Relaxed structures: amorphous SiO2/HfO2 with an oxide layer of 75% Sc and 25% Ca

Each slab has the added oxide between SiO2 below and HfO2 above. Learned potentials melted, quenched and relaxed it. DFT then relaxed only its middle, for up to 12 steps.

A slab (Ca2Hf24O107Sc6Si24), relaxed in r2SCAN:
163
Lattice="10.5 0 0 0 10.5 0 0 0 29" pbc="T T F"
O 0.8 4.905 5.386
O 2.121 7.28 5.37
O 0.813 2.128 5.731
O 10.127 7.461 5.741
O 3.674 9.359 5.675
O 4.831 1.484 5.779
O 3.021 3.514 5.847
Si 0.868 6.426 5.953
O 6.137 9.443 6.01
Si 1.425 3.586 6.134
O 0.05 10.174 6.144
Si 3.241 7.932 6.342
Si 4.831 10.38 6.253
Si 4.372 2.923 6.535
O 5.405 4.219 6.52
O 4.287 6.705 6.526
Si 9.913 8.779 6.694
O 6.742 6.724 6.762
Si 0.687 0.964 6.881
O 8.355 8.876 6.924
Si 6.857 8.357 7.006
Si 5.452 5.758 7.133
O 2.126 0.716 7.624
O 1.055 6.288 7.572
O 1.073 3.748 7.71
O 4.603 10.493 7.846
O 2.691 8.242 7.859
O 10.264 1.556 8.105
O 4.023 2.496 8.078
O 0.096 8.623 8.157
Si 3.498 0.993 8.476
Si 1.317 7.613 8.462
O 6.269 8.581 8.492
O 5.309 5.519 8.74
O 7.3 0.635 8.863
Si 0.381 2.865 8.864
Si 6.766 9.825 9.476
O 3.152 1.219 10.042
O 1.484 7.323 10.024
O 0.146 3.353 10.305
Si 4.904 5.113 10.252
O 5.369 9.898 10.375
O 4.316 3.608 10.532
O 7.834 9.134 10.602
O 3.711 6.089 10.762
O 6.329 5.276 11.007
Si 3.829 2.209 11.177
Si 2.248 6.582 11.256
O 9.041 5.155 11.369
O 1.263 5.324 11.617
Si 10.458 4.402 11.651
O 5.116 1.482 11.88
Si 5.193 10.33 11.889
Si 7.546 4.839 11.981
Si 7.982 9.507 12.145
O 7.463 3.246 12.303
O 2.746 2.273 12.386
O 2.361 7.563 12.525
O 3.861 9.677 12.477
O 8.971 0.214 12.586
O 6.459 9.799 12.763
O 10.357 3.489 12.961
O 8.437 8.316 13.16
O 7.162 5.504 13.41
Si 3.491 8.385 13.393
Sc 8.707 2.047 13.472
O 4.044 4.139 13.555
Sc 5.93 3.312 13.74
O 4.705 7.368 13.724
Si 3.245 2.757 13.891
Sc 6.714 7.418 13.912
Sc 9.736 9.629 14.389
O 4.481 1.938 14.607
O 7.054 1.752 14.73
O 10.044 1.22 14.835
O 2.934 9.066 14.76
O 2.018 2.788 14.916
O 1.513 5.552 15.033
O 0.307 8.117 15.007
O 8.773 3.433 15.124
Hf 0.271 3.872 15.065
O 9.614 5.704 15.31
Ca 3.856 5.457 15.504
O 5.904 4.147 15.566
Si 0.425 6.657 15.615
O 7.237 7.063 15.744
O 8.44 9.971 15.769
O 5.258 9.145 16.037
Hf 7.802 5.052 16.209
Si 3.68 8.849 16.218
Hf 8.792 1.493 16.439
Hf 5.697 2.164 16.377
O 3.341 7.319 16.634
Sc 7.093 8.892 16.782
O 0.119 3.048 16.939
Ca 1.853 1.433 17.037
O 7.422 3.119 17.226
O 0.62 6.635 17.232
O 6.821 0.651 17.337
O 3.979 2.28 17.366
O 2.977 9.825 17.356
O 10.077 0.597 17.727
O 3.244 4.828 17.773
O 9.145 5.02 17.896
O 6.537 5.651 17.867
Sc 2.435 6.541 18.304
O 9.034 8.316 18.316
O 6.402 8.785 18.688
Hf 0.027 3.576 18.94
Hf 9.861 6.639 18.926
O 1.837 2.723 19.086
Hf 3.716 3.443 19.052
O 5.74 2.492 19.219
Hf 7.166 3.949 19.166
O 4 7.612 19.25
Hf 10.067 9.802 19.23
Hf 6.413 0.347 19.269
Hf 5.994 6.885 19.331
O 1.121 8.118 19.251
Hf 2.914 9.346 19.397
O 8.759 2.878 19.505
O 0.9 5.365 19.619
O 1.351 0.108 19.842
O 4.529 0.059 19.849
O 8.295 0.106 19.883
O 4.96 5.15 19.86
O 8.026 5.917 19.914
O 9.997 4.049 21.476
O 2.998 4.053 21.472
O 6.495 4.055 21.474
O 2.997 9.301 21.488
O 6.495 9.302 21.488
O 9.996 9.298 21.487
O 2.998 1.327 21.675
O 6.5 1.327 21.678
O 9.998 1.322 21.68
O 2.997 6.579 21.673
O 6.502 6.579 21.678
O 9.999 6.577 21.674
Hf 1.249 0.213 21.971
Hf 4.748 0.214 21.971
Hf 8.247 0.212 21.973
Hf 1.248 5.465 21.958
Hf 4.748 5.467 21.958
Hf 8.25 5.465 21.961
Hf 2.999 2.803 23.057
Hf 6.498 2.803 23.059
Hf 9.999 2.798 23.06
Hf 2.998 8.046 23.067
Hf 6.5 8.048 23.069
Hf 10 8.045 23.067
O 1.251 4.093 23.429
O 4.744 4.095 23.429
O 8.244 4.092 23.431
O 1.248 9.34 23.443
O 4.747 9.34 23.443
O 8.243 9.339 23.445
O 1.249 1.655 23.49
O 4.748 1.656 23.488
O 8.248 1.654 23.493
O 1.248 6.899 23.489
O 4.748 6.9 23.487
O 8.254 6.899 23.492

A slab (Ca2Hf24O107Sc6Si24), relaxed in r2SCAN:
163
Lattice="10.5 0 0 0 10.5 0 0 0 29" pbc="T T F"
O 8.537 1.519 5.395
O 7.627 9.33 5.431
O 7.318 6.586 5.497
O 9.685 7.836 5.627
O 0.241 3.421 5.738
O 8.149 4.062 5.67
O 1.026 5.926 5.901
O 5.529 4.662 6.042
Si 7.677 0.293 6.126
Si 9.214 2.897 6.054
Si 8.112 7.9 6.061
Si 7.079 5.138 6.231
O 2.837 4.144 6.289
Si 1.261 4.443 6.539
Si 0.442 7.311 6.48
O 6.146 0.677 6.559
O 1.574 8.473 6.746
Si 4.309 4.074 6.968
O 4.557 2.524 7.28
O 8.451 0.153 7.543
O 9.367 2.627 7.652
O 7.882 7.853 7.682
O 7.405 5.312 7.823
Si 5.653 1.527 7.878
O 10.353 6.924 7.93
O 3.285 7.091 8.043
Si 2.449 8.462 8.129
O 0.984 4.418 8.159
Si 8.473 1.536 8.412
O 4.376 4.827 8.402
O 7.002 2.208 8.482
O 3.362 9.729 8.477
Si 7.291 6.694 8.671
O 5.745 7.101 8.82
Si 4.351 6.326 8.978
O 5.153 0.745 9.202
O 1.486 8.375 9.399
Si 0.301 7.299 9.473
Si 0.848 4.423 9.752
Si 3.897 10.418 9.825
O 9.034 1.319 9.889
O 9.944 3.796 10.22
O 0.805 5.975 10.217
O 7.804 6.573 10.187
O 2.086 3.741 10.452
O 9.85 8.05 10.529
O 4.185 6.09 10.628
O 2.939 0.864 10.662
O 4.32 9.148 10.762
Si 9.213 2.567 10.935
Sc 2.983 2.565 11.597
O 7.827 3.011 11.56
O 4.829 3.599 11.584
Si 7.295 6.993 11.665
Si 4.823 5.196 11.85
O 6.502 8.374 11.894
O 10.182 1.912 12.069
Si 9.982 8.207 12.132
Si 5.159 9.285 12.137
O 6.315 5.806 12.236
O 5.516 0.319 12.381
Sc 6.322 2.138 12.41
O 9.683 9.768 12.361
O 8.673 7.201 12.586
O 0.845 7.853 12.956
Si 9.726 0.723 13.052
O 3.856 5.467 13.231
O 4.281 8.667 13.425
O 2.501 3.121 13.458
O 8.142 0.954 13.572
Sc 2.621 7.339 13.755
O 5.647 2.824 14.058
O 0.168 0.763 14.331
Si 3.042 4.352 14.283
O 1.879 5.51 14.667
Ca 8.028 6.984 14.815
O 8.526 9.15 14.934
Si 7.869 0.106 14.981
O 6.294 0.231 15.374
O 10.212 6.82 15.537
Hf 4.83 9.138 15.521
Ca 0.239 9.168 15.542
O 6.151 7.793 15.596
O 2.818 8.017 15.647
O 3.716 3.885 15.689
Hf 5.237 2.321 15.829
O 10.418 4.074 15.756
Si 0.607 5.521 15.813
Sc 0.119 2.028 15.983
O 3.942 0.601 16.064
O 8.686 0.924 16.151
O 1.081 0.425 16.62
O 6.816 3.344 16.617
O 1.429 5.744 17.258
O 1.655 2.582 17.612
O 4.534 8.778 17.556
Hf 2.689 0.771 17.661
O 4.261 2.472 17.826
Hf 2.831 7.483 17.774
O 9.601 2.372 17.898
Sc 2.91 4.125 17.939
O 4.072 5.851 17.858
O 9.736 9.222 17.89
Hf 8.088 3.816 18.045
O 8.925 5.758 17.975
Hf 8.511 0.49 18.147
O 2.185 9.338 18.211
Sc 8.267 7.746 18.355
O 7.122 9.596 18.416
O 7.193 1.856 18.827
O 6.562 4.295 19.248
Hf 0.08 5.774 19.346
O 6.573 7.314 19.293
O 1.357 7.355 19.281
Hf 5.385 9.125 19.317
Hf 5.41 2.43 19.445
Hf 0.455 2.47 19.433
Hf 0.558 9.356 19.443
O 1.433 4.26 19.486
Hf 5.268 5.82 19.454
O 1.544 0.764 19.559
O 4.531 0.512 19.696
O 9.532 0.504 19.884
O 9.388 3.999 19.895
O 4.098 4.054 19.89
O 4.054 7.581 19.859
O 9.421 7.562 19.931
O 0.086 2.296 21.542
O 5.334 2.3 21.521
O 0.085 5.8 21.545
O 5.332 5.805 21.524
O 0.086 9.303 21.543
O 5.331 9.311 21.52
O 2.805 2.303 21.725
O 8.059 2.297 21.729
O 2.802 5.804 21.721
O 8.059 5.801 21.732
O 2.802 9.304 21.723
O 8.058 9.3 21.727
Hf 9.177 0.549 22.024
Hf 3.922 0.554 22.004
Hf 9.174 4.049 22.027
Hf 3.92 4.054 22.005
Hf 3.919 7.555 22.003
Hf 9.175 7.552 22.026
Hf 1.341 2.3 23.124
Hf 6.582 2.299 23.11
Hf 1.341 5.801 23.124
Hf 6.582 5.802 23.111
Hf 1.341 9.302 23.125
Hf 6.582 9.303 23.109
O 7.732 0.548 23.543
O 0.046 0.553 23.501
O 2.49 0.55 23.541
O 5.289 0.558 23.481
O 7.728 4.049 23.542
O 0.044 4.051 23.501
O 2.488 4.053 23.539
O 5.289 4.056 23.478
O 0.045 7.553 23.501
O 2.489 7.551 23.54
O 5.289 7.561 23.474
O 7.729 7.552 23.544

A slab (Ca2Hf24O107Sc6Si24), relaxed in r2SCAN:
163
Lattice="10.5 0 0 0 10.5 0 0 0 29" pbc="T T F"
O 0.289 7.352 5.466
O 8.168 8.371 5.465
O 7.539 0.433 5.625
O 5.524 9.154 5.596
O 8.546 5.795 5.674
O 2.95 8.216 5.671
O 7.878 3.098 6
Si 9.219 7.242 5.999
Si 7.068 9.426 6.067
O 3.415 0.221 6.327
Si 4.06 9.236 6.326
O 9.895 1.526 6.394
O 10.325 4.081 6.372
Si 1.636 7.568 6.393
Si 8.265 1.59 6.502
O 1.94 2.366 6.52
Si 8.732 4.411 6.493
Si 0.412 2.685 6.936
O 2.099 6.208 7.166
Si 2.875 1.327 7.371
O 9.375 7.399 7.617
O 1.203 8.597 7.583
O 7.112 9.356 7.699
O 4.313 8.902 7.877
O 4.19 2.051 8.017
O 8.316 4.594 8.037
O 7.849 1.303 8.081
O 6.376 6.771 8.318
O 9.588 9.929 8.33
Si 10.303 8.498 8.38
O 1.874 0.763 8.561
O 0.317 2.795 8.565
O 5.764 4.244 8.566
O 3.12 4.274 8.591
Si 2.657 5.803 8.64
Si 8.041 10.284 8.666
Si 6.981 5.27 8.765
Si 5.099 7.741 8.782
Si 4.426 3.384 8.919
O 3.954 6.67 9.096
Si 0.945 1.684 9.561
O 1.483 5.881 9.751
O 0.115 8.097 9.921
O 5.359 8.42 10.224
O 7.677 10.27 10.237
O 7.384 5.318 10.337
O 10.483 0.826 10.437
O 4.695 2.93 10.449
O 1.924 2.579 10.571
O 8.038 7.808 10.684
Si 0.61 6.795 10.769
O 9.787 5.993 11.334
Si 8.179 6.325 11.321
Si 7.868 9.219 11.454
Si 5.053 8.73 11.77
O 4.15 10.095 11.792
Si 4.84 3.209 12.003
O 1.541 7.257 11.995
Si 1.897 2.871 12.136
Ca 0.357 10.433 12.274
O 4.594 4.728 12.427
O 6.51 9.147 12.403
O 3.494 2.201 12.581
O 6.184 2.578 12.632
O 8.961 9.408 12.613
O 1.79 4.391 12.667
O 4.531 7.482 12.682
O 7.492 6.339 12.78
Sc 2.906 6.146 12.884
O 0.808 2.098 12.986
Si 3.698 0.508 13.052
O 2.298 10.383 13.534
O 8.713 2.667 13.732
Sc 5.791 5.901 13.838
Si 7.124 2.793 13.95
Sc 0.008 3.702 14.078
O 4.778 0.601 14.175
Ca 7.876 8.384 14.355
O 6.605 4.181 14.649
O 3.825 5.548 14.815
O 2.074 7.314 14.881
O 6.952 1.721 15.153
Sc 2.125 9.283 15.187
O 9.27 4.765 15.287
O 6.873 6.65 15.41
O 1.287 4.891 15.552
O 0.141 2.497 15.737
Si 2.503 5.955 15.671
Sc 8.881 1.562 15.844
O 0.369 9.782 15.94
Sc 5.493 0.568 15.975
O 7.337 9.834 16.057
O 3.787 9.637 16.238
Hf 7.603 5.046 16.309
Hf 0.05 4.012 17.055
O 8.582 3.067 17.202
O 4.988 2.311 17.259
O 2.832 6.014 17.286
O 5.738 5.175 17.638
O 9.173 5.627 17.616
O 9.087 0.603 17.688
O 2.084 3.477 17.724
O 2.098 0.622 17.841
Hf 4.012 3.997 17.866
Hf 0.359 9.954 17.913
Hf 7.572 9.596 18.006
O 5.615 10.371 17.994
Hf 3.612 9.638 18.215
O 1.785 8.52 18.316
O 7.076 7.733 18.46
O 9.43 8.614 18.512
O 0.066 3.052 19.016
O 4.165 7.914 19.079
Hf 5.547 1.62 19.223
Hf 8.826 2.012 19.219
Hf 5.694 6.486 19.177
Hf 2.319 6.772 19.157
Hf 9.036 6.759 19.202
Hf 1.909 2.02 19.254
O 7.08 2.851 19.383
O 3.885 2.879 19.5
O 3.856 5.447 19.638
O 0.46 6.031 19.593
O 7.432 0.325 19.696
O 0.357 0.542 19.725
O 3.83 0.374 19.783
O 7.434 5.652 19.817
O 2.124 1.594 21.365
O 5.621 1.591 21.364
O 9.124 1.589 21.364
O 2.117 6.842 21.36
O 5.623 6.84 21.361
O 9.126 6.84 21.362
O 2.122 4.316 21.555
O 5.624 4.314 21.555
O 9.123 4.311 21.551
O 2.124 9.568 21.556
O 5.623 9.564 21.553
O 9.123 9.564 21.553
Hf 0.374 0.184 21.847
Hf 3.874 0.185 21.848
Hf 7.374 0.182 21.846
Hf 0.372 5.434 21.844
Hf 3.873 5.432 21.843
Hf 7.375 5.431 21.844
Hf 2.123 2.849 22.948
Hf 5.623 2.847 22.947
Hf 9.123 2.847 22.946
Hf 2.122 8.097 22.944
Hf 5.623 8.097 22.943
Hf 9.123 8.096 22.945
O 0.373 1.556 23.319
O 3.874 1.557 23.32
O 7.373 1.555 23.316
O 0.373 6.805 23.317
O 3.869 6.807 23.311
O 7.375 6.805 23.314
O 0.371 3.998 23.373
O 3.872 3.998 23.373
O 7.375 3.997 23.374
O 0.372 9.247 23.373
O 3.873 9.247 23.373
O 7.372 9.246 23.373

A slab (Ca2Hf24O107Sc6Si24), relaxed in r2SCAN:
163
Lattice="10.5 0 0 0 10.5 0 0 0 29" pbc="T T F"
O 8.62 4.161 5.378
O 0.747 5.16 5.536
O 5.714 4.137 5.57
O 2.702 7.331 5.663
O 5.277 7.773 5.85
O 3.892 2.138 5.998
Si 7.195 4.681 6.048
O 7.341 6.293 5.987
Si 10.064 4.243 6.198
O 3.81 9.864 6.175
O 3.202 4.806 6.286
Si 2.022 5.938 6.253
Si 4.367 3.67 6.421
Si 3.845 8.242 6.418
O 0.061 2.708 6.547
O 7.486 8.92 6.636
Si 6.628 7.547 6.704
O 9.301 0.423 6.816
Si 3.911 0.792 6.956
O 9.757 8.275 7.55
Si 8.727 9.537 7.467
O 7.202 4.192 7.586
O 9.688 4.899 7.649
O 1.394 6.51 7.636
Si 9.943 1.676 7.671
O 2.667 0.768 7.967
O 5.21 1.019 7.952
O 4.679 3.568 8.01
O 3.847 7.892 8.022
O 6.277 7.185 8.271
Si 0.535 7.675 8.356
Si 8.517 4.153 8.506
O 8.979 2.593 8.623
O 1.433 8.998 8.6
O 0.371 0.977 8.802
Si 5.148 2.332 8.939
O 8.257 10.079 8.918
Si 1.675 0.043 9.004
Si 4.896 7.31 9.129
O 6.507 2.819 9.746
O 10.412 7.068 9.714
O 4.033 6.053 9.833
O 8.906 4.904 9.876
O 1.47 5.051 9.865
O 4.125 1.886 10.125
Si 10.419 5.533 10.237
O 5.109 8.25 10.385
O 2.191 0.148 10.509
Si 8.108 10.453 10.496
Si 2.741 5.586 10.772
O 6.527 10.327 10.759
O 8.36 1.482 11.019
Si 3.429 0.913 11.211
Si 7.195 2.593 11.25
Si 5.524 9.328 11.486
O 8.923 9.478 11.472
O 3.19 4.301 11.672
O 10.435 5.307 11.806
O 2.278 6.708 11.86
O 4.289 10.249 11.924
O 7.887 3.883 12.057
O 5.964 2.481 12.281
O 2.841 1.8 12.424
O 0.361 8.316 12.598
O 6.189 8.593 12.753
Si 3.057 3.313 12.933
Si 9.751 9.446 12.889
O 10.387 0.421 13.133
Hf 6.162 4.367 13.178
Sc 9.267 5.116 13.229
O 7.666 6.273 13.157
Si 1.481 7.319 13.181
O 5.197 6.217 13.441
Si 6.463 7.245 13.6
O 4.335 3.625 13.841
O 1.792 3.36 14.001
O 0.598 6.184 14.125
Sc 0.221 1.953 14.169
O 2.5 8.017 14.164
O 8.87 9.02 14.188
O 9.737 3.736 14.696
O 6.886 4.093 14.945
O 6.489 7.638 15.183
Sc 1.239 4.781 15.33
Ca 4.129 7.326 15.251
O 9.837 1.438 15.871
Ca 4.897 3.252 15.874
O 3.006 5.422 15.928
Sc 8.181 8.539 15.943
O 6.58 1.69 16.028
Sc 8.213 2.893 15.979
O 8.313 6.848 17.388
O 9.516 9.262 17.427
O 7.034 9.381 17.403
O 0.908 4.616 17.477
O 1.503 1.98 17.605
Hf 10.211 0.734 17.706
Hf 6.292 0.775 17.727
O 4.444 1.99 17.669
O 8.181 4.255 17.663
O 4.969 4.597 17.706
Sc 3.017 5.793 17.834
O 1.418 9.986 17.777
O 4.559 10.001 17.755
O 4.6 7.12 17.947
O 8.267 1.459 17.957
Hf 6.518 5.909 18.114
Hf 10.018 5.99 18.218
O 1.395 7.04 18.204
Hf 2.969 0.687 18.302
Hf 8.248 8.785 19.07
Hf 1.255 3.308 19.174
Hf 4.985 8.689 19.213
O 10.119 2.172 19.338
Hf 8.242 3.057 19.305
Hf 4.697 3.304 19.277
Hf 0.982 8.7 19.254
O 6.372 2.172 19.358
O 6.662 7.421 19.411
O 9.798 7.452 19.55
O 2.951 4.685 19.589
O 2.954 2.1 19.738
O 6.533 4.71 19.726
O 9.977 4.686 19.711
O 2.99 9.598 19.737
O 6.517 9.992 19.734
O 9.935 10.035 19.73
O 1.228 3.522 21.37
O 4.727 3.527 21.368
O 8.235 3.521 21.37
O 1.232 8.771 21.378
O 4.73 8.775 21.376
O 8.239 8.77 21.379
O 1.227 0.799 21.573
O 4.729 0.801 21.568
O 8.232 0.797 21.572
O 1.23 6.049 21.571
O 8.232 6.05 21.568
O 4.731 6.053 21.563
Hf 2.981 4.939 21.852
Hf 6.48 4.94 21.851
Hf 9.981 4.936 21.856
Hf 2.978 10.187 21.86
Hf 6.479 10.188 21.86
Hf 9.981 10.185 21.864
Hf 1.228 2.276 22.958
Hf 4.728 2.276 22.952
Hf 8.229 2.274 22.956
Hf 1.231 7.522 22.962
Hf 4.732 7.523 22.958
Hf 8.234 7.521 22.961
O 2.978 3.571 23.327
O 6.477 3.57 23.322
O 9.979 3.57 23.332
O 2.979 8.819 23.334
O 6.482 8.819 23.332
O 9.984 8.817 23.341
O 2.979 1.131 23.383
O 6.477 1.13 23.381
O 9.977 1.128 23.386
O 2.984 6.376 23.38
O 6.481 6.377 23.379
O 9.98 6.375 23.384

A slab (Ca2Hf24O107Sc6Si24), relaxed in r2SCAN:
163
Lattice="10.5 0 0 0 10.5 0 0 0 29" pbc="T T F"
O 6.755 5.609 5.425
O 3.919 6.022 5.416
O 9.316 6.219 5.433
O 10.026 8.776 5.432
O 8.464 3.611 5.6
O 1.366 6.71 5.598
O 8.96 0.891 5.814
Si 8.218 5.173 5.999
Si 10.4 7.28 6
O 2.693 2.35 6.112
Si 5.292 5.45 6.099
O 5.055 3.831 6.166
O 0.951 0.298 6.28
Si 9.948 10.167 6.282
Si 2.692 6.386 6.45
Si 8.991 2.382 6.519
O 4.995 1.237 6.807
Si 4.161 2.634 6.784
O 0.071 2.704 6.791
Si 1.38 1.749 6.878
O 3.12 7.67 7.344
O 5.299 9.043 7.418
O 2.547 5.173 7.543
O 5.401 6.365 7.466
O 8.339 5.241 7.618
O 10.437 7.407 7.631
O 9.418 9.768 7.78
Si 5.199 0.071 7.933
O 8.08 2.36 7.873
Si 4.609 7.704 8.001
O 3.86 3.095 8.306
O 1.715 1.569 8.441
O 6.625 0.3 8.641
Si 9.597 8.398 8.63
O 3.906 0.121 8.911
Si 3.162 4.442 8.871
O 8.208 7.57 8.899
Si 7.293 1.73 9.12
Si 8.342 5.941 9.059
O 4.526 5.055 9.514
Si 2.557 0.731 9.55
O 6.198 2.856 9.559
O 9.762 5.398 9.648
O 4.495 7.684 9.638
O 1.527 10.02 9.682
O 7.087 5.34 9.875
Si 5.85 4.352 10.099
O 2.215 4.321 10.168
O 10.076 8.554 10.156
O 8.23 1.51 10.437
O 2.002 7.664 10.499
Si 1.038 8.941 10.735
O 2.951 1.278 11.015
Si 3.55 7.672 10.978
Si 9.896 5.067 11.217
O 9.694 3.47 11.464
O 5.531 4.212 11.689
Si 2.288 4.982 11.658
Si 8.762 2.209 11.817
O 8.756 6.08 11.777
O 0.794 5.53 11.883
O 3.432 6.186 11.861
O 3.907 8.91 11.934
O 0.915 9.473 12.232
Sc 3.713 0.369 12.575
O 7.501 2.745 12.735
O 9.274 1.071 12.826
O 5.256 1.793 12.942
Si 5.955 3.275 12.918
O 2.565 3.913 12.873
Sc 9.687 9.613 13.218
Si 8.714 6.326 13.36
O 7.627 9.501 13.506
Sc 6.957 0.766 13.825
O 9.663 7.585 13.794
O 9.357 4.965 13.935
O 7.231 6.627 13.891
O 2.734 1.483 14.228
O 5.087 10.044 14.245
Si 2.329 3.104 14.329
O 5.841 4.115 14.279
Ca 4.035 5.601 14.257
Sc 6.373 8.326 14.744
O 0.764 2.931 14.893
O 10.422 9.775 15.105
O 3.118 3.973 15.381
Sc 0.972 0.886 15.58
O 5.421 6.735 15.593
Hf 10.064 4.529 15.731
Sc 6.846 5.358 15.665
O 6.704 1.028 15.81
Hf 9.806 7.793 15.85
O 0.857 6.325 15.914
Hf 4.505 0.39 15.964
O 8.374 3.44 16.085
O 7.89 8.672 16.139
O 8.731 6.118 16.207
O 2.566 10.417 16.395
O 5.228 9.353 16.941
Hf 7.161 2.568 17.34
O 5.033 1.653 17.519
O 6.178 4.365 17.461
O 0.441 0.893 17.557
Hf 7.112 9.759 17.613
O 0.287 4.545 17.674
O 0.048 8.207 17.703
Hf 1.686 6.137 17.865
O 2.603 7.91 18.02
O 8.174 0.854 18.053
Hf 1.633 9.675 18.111
O 3.292 5.156 18.41
O 8.497 3.033 18.924
O 7.954 8.768 18.996
Hf 5.054 4.705 19.12
Ca 4.525 8.165 19.125
Hf 9.846 1.276 19.222
O 3.068 10.366 19.242
O 8.591 6.119 19.312
Hf 4.624 1.048 19.392
Hf 9.721 4.526 19.363
Hf 9.533 7.804 19.436
O 5.85 10.077 19.598
O 0.697 6.304 19.697
O 0.296 9.895 19.747
O 0.463 2.813 19.84
O 5.627 2.842 19.798
O 5.719 6.365 19.79
O 4.586 1.11 21.446
O 9.836 1.115 21.444
O 4.59 4.611 21.447
O 9.839 4.617 21.445
O 4.592 8.116 21.449
O 9.843 8.109 21.447
O 1.861 1.11 21.64
O 7.11 1.112 21.643
O 1.865 4.611 21.642
O 7.114 4.612 21.641
O 1.87 8.11 21.64
O 7.117 8.109 21.642
Hf 0.747 2.861 21.927
Hf 5.996 2.862 21.93
Hf 0.749 6.362 21.931
Hf 6 6.361 21.931
Hf 0.749 9.859 21.927
Hf 5.998 9.86 21.931
Hf 3.332 1.109 23.029
Hf 8.581 1.111 23.028
Hf 3.332 4.608 23.03
Hf 8.584 4.611 23.03
Hf 3.335 8.11 23.032
Hf 8.586 8.11 23.03
O 4.623 2.86 23.399
O 9.874 2.863 23.396
O 4.627 6.358 23.4
O 9.878 6.361 23.402
O 4.627 9.862 23.404
O 9.876 9.863 23.395
O 2.183 2.858 23.456
O 7.434 2.863 23.457
O 2.186 6.361 23.46
O 7.437 6.36 23.459
O 2.185 9.859 23.456
O 7.436 9.859 23.457

A slab (Ca2Hf24O107Sc6Si24), relaxed in r2SCAN:
163
Lattice="10.5 0 0 0 10.5 0 0 0 29" pbc="T T F"
O 10.09 9.16 5.343
O 9.346 1.275 5.427
O 10.116 6.56 5.412
O 9.196 4.045 5.558
O 2.081 8.043 5.652
Si 0.441 7.893 5.924
O 7.469 5.895 6.093
Si 9.2 10.285 6.119
Si 9.087 5.543 6.204
O 4.703 9.292 6.243
O 7.614 9.796 6.215
Si 9.341 2.633 6.348
O 5.853 1.203 6.409
O 4.55 5.86 6.399
Si 3.198 8.731 6.724
Si 6.062 10.117 6.754
O 5.995 3.833 6.87
Si 6.083 5.442 6.866
O 0.166 2.857 7.25
O 8.076 2.392 7.327
O 2.293 9.936 7.319
Si 6.465 2.39 7.352
O 10.027 10.475 7.524
Si 3.392 6.002 7.6
O 0.282 7.858 7.566
O 1.754 5.787 7.667
O 9.614 5.577 7.78
O 3.493 7.612 7.877
Si 1.002 10.329 8.218
O 6.267 6.156 8.309
Si 0.398 6.431 8.376
O 6.15 9.936 8.371
O 3.85 4.76 8.57
O 1.461 1.271 8.8
Si 0.568 2.601 8.792
O 6.029 2.026 8.87
O 7.999 7.849 9.312
O 1.585 3.695 9.417
Si 6.262 0.549 9.516
O 9.749 2.395 9.683
Si 6.848 6.767 9.689
O 0.7 9.666 9.741
Si 2.933 4.477 9.908
O 7.856 0.473 10.031
O 0.177 6.565 9.976
Sc 9.123 8.988 10.284
O 2.522 5.977 10.418
O 7.455 5.497 10.504
O 5.217 0.108 10.623
O 5.686 7.425 10.582
Si 8.643 1.817 10.672
O 2.769 8.626 10.83
O 7.545 2.916 10.979
O 3.853 3.869 11.092
Si 1.769 9.819 11.12
O 2.708 0.666 11.296
Si 1.095 5.98 11.281
Si 7.444 4.402 11.662
Sc 4.211 7.757 11.737
Si 4.246 0.56 11.848
O 9.349 1.115 11.935
O 1.028 4.575 12.003
O 8.911 8.199 11.979
O 0.781 9.707 12.374
O 6.035 4.349 12.512
Si 4.405 4.526 12.5
O 0.991 7.014 12.542
O 4.981 1.742 12.579
O 8.629 4.586 12.698
O 3.922 6.057 12.726
O 4.253 9.767 12.912
Hf 10.199 8.318 13.369
Si 9.012 1.045 13.529
O 7.675 1.9 13.836
O 3.967 3.797 13.884
Ca 1.922 5.172 13.983
O 9.11 10.04 14.085
Sc 5.65 2.602 14.181
Sc 9.016 3.677 14.339
O 10.138 1.874 14.385
Si 4.683 9.981 14.548
O 6.254 9.742 14.562
O 4.358 1.013 15.147
O 10.413 4.973 15.085
O 9.07 7.603 15.051
O 7.117 4.028 15.298
O 3.781 8.86 15.261
Sc 7.844 9.141 15.504
O 1.239 7.481 15.583
Hf 10.163 6.402 16.305
O 1.569 0.09 16.457
Hf 10.342 1.308 16.469
O 1.389 2.696 16.481
O 9.057 2.966 16.591
Hf 3.042 1.724 16.728
Si 7.816 4.007 16.742
Hf 2.385 8.711 16.696
O 9.072 10.089 16.912
O 4.116 3.36 17.14
O 8.399 5.492 17.221
O 6.746 8.716 17.173
O 4.119 9.854 17.76
O 6.885 3.637 17.989
O 0.611 5.832 18.038
O 3.331 7.331 17.978
Hf 5.267 8.12 18.308
O 1.067 8.622 18.371
O 10.486 1.447 18.474
O 5.645 6.092 18.509
Hf 8.091 9.574 18.641
O 2.676 1.452 18.708
Ca 0.726 3.608 18.703
O 7.502 0.924 18.768
Hf 4.588 4.208 18.838
Hf 7.63 5.699 19.236
Sc 1.828 6.733 19.188
O 7.96 7.578 19.191
Hf 0.9 10.402 19.354
Hf 4.279 0.444 19.495
O 5.266 2.228 19.495
O 2.757 4.693 19.617
Hf 7.367 2.575 19.696
O 8.997 4.089 19.779
O 5.834 9.424 19.786
O 9.613 9.73 19.971
O 6.241 4.375 20.125
O 2.683 9.754 20.087
O 0.776 0.541 21.616
O 4.287 0.536 21.62
O 7.787 0.541 21.618
O 0.771 5.789 21.613
O 4.286 5.786 21.615
O 7.775 5.792 21.616
O 0.776 3.265 21.807
O 4.279 3.26 21.805
O 7.777 3.264 21.809
O 0.781 8.516 21.802
O 4.284 8.513 21.808
O 7.782 8.514 21.813
Hf 2.528 4.379 22.094
Hf 6.028 4.383 22.099
Hf 9.525 4.384 22.097
Hf 2.532 9.632 22.099
Hf 6.035 9.631 22.102
Hf 9.532 9.636 22.1
Hf 0.777 1.799 23.198
Hf 4.28 1.798 23.199
Hf 7.779 1.798 23.199
Hf 0.778 7.049 23.193
Hf 4.281 7.045 23.197
Hf 7.781 7.046 23.201
O 2.529 0.507 23.567
O 6.036 0.508 23.571
O 9.532 0.507 23.573
O 2.528 2.948 23.624
O 6.025 2.949 23.628
O 9.527 2.95 23.626
O 2.529 5.756 23.559
O 6.03 5.756 23.572
O 9.526 5.757 23.569
O 2.529 8.196 23.625
O 6.029 8.198 23.63
O 9.535 8.199 23.626
